Relaxed crystal structures

Cm2Ti2O5S2 (I4/mmm), relaxed in r2SCAN+rVV10:
{"group": "I4/mmm", "cell": {"a": 3.813, "c": 23.098}, "sites": [["Cm", "4e", 0, 0, 0.3335], ["Ti", "4e", 0, 0, 0.0776], ["O", "2a", 0, 0, 0], ["O", "8g", 0, 0.5, 0.097], ["S", "4e", 0, 0, 0.204]]}

TiOF (Cmmm), relaxed in r2SCAN+rVV10:
{"group": "Cmmm", "cell": {"a": 6.425, "b": 7.057, "c": 3.026}, "sites": [["Ti", "2a", 0, 0, 0], ["Ti", "2c", 0.5, 0, 0.5], ["O", "4g", 0.2974, 0, 0], ["F", "4j", 0, 0.2041, 0.5]]}

Ti2O3F2 (Pbam), relaxed in r2SCAN+rVV10:
{"group": "Pbam", "cell": {"a": 5.841, "b": 7.118, "c": 3.9}, "sites": [["Ti", "4g", 0.2312, 0.1265, 0], ["O", "2c", 0, 0.5, 0], ["O", "4g", 0.3944, 0.3514, 0], ["F", "4h", 0.2097, 0.1328, 0.5]]}

LaTiO2N (I4/mcm), relaxed in r2SCAN+rVV10:
{"group": "I4/mcm", "cell": {"a": 5.472, "c": 8.082}, "sites": [["La", "4b", 0, 0.5, 0.25], ["Ti", "4c", 0, 0, 0], ["N", "4a", 0, 0, 0.25], ["O", "8h", 0.1924, 0.6924, 0]]}

MnTi2O4F3 (Pmmm), relaxed in r2SCAN+rVV10:
{"group": "Pmmm", "cell": {"a": 8.04, "b": 3.802, "c": 3.901}, "sites": [["Mn", "1a", 0, 0, 0], ["Ti", "2k", 0.277, 0.5, 0], ["O", "1e", 0, 0.5, 0], ["O", "2i", 0.2366, 0, 0], ["O", "1f", 0.5, 0.5, 0], ["F", "1c", 0, 0, 0.5], ["F", "2l", 0.2688, 0.5, 0.5]]}

TiOF (P4/mmm), relaxed in r2SCAN+rVV10:
{"group": "P4/mmm", "cell": {"a": 2.853, "c": 3.918}, "sites": [["Ti", "1a", 0, 0, 0], ["O", "1c", 0.5, 0.5, 0], ["F", "1b", 0, 0, 0.5]]}

Ti3O4F3 (Pmmm), relaxed in r2SCAN+rVV10:
{"group": "Pmmm", "cell": {"a": 8.447, "b": 3.762, "c": 3.908}, "sites": [["Ti", "1a", 0, 0, 0], ["Ti", "2k", 0.2883, 0.5, 0], ["O", "1e", 0, 0.5, 0], ["O", "2i", 0.2302, 0, 0], ["O", "1f", 0.5, 0.5, 0], ["F", "1c", 0, 0, 0.5], ["F", "2l", 0.273, 0.5, 0.5]]}
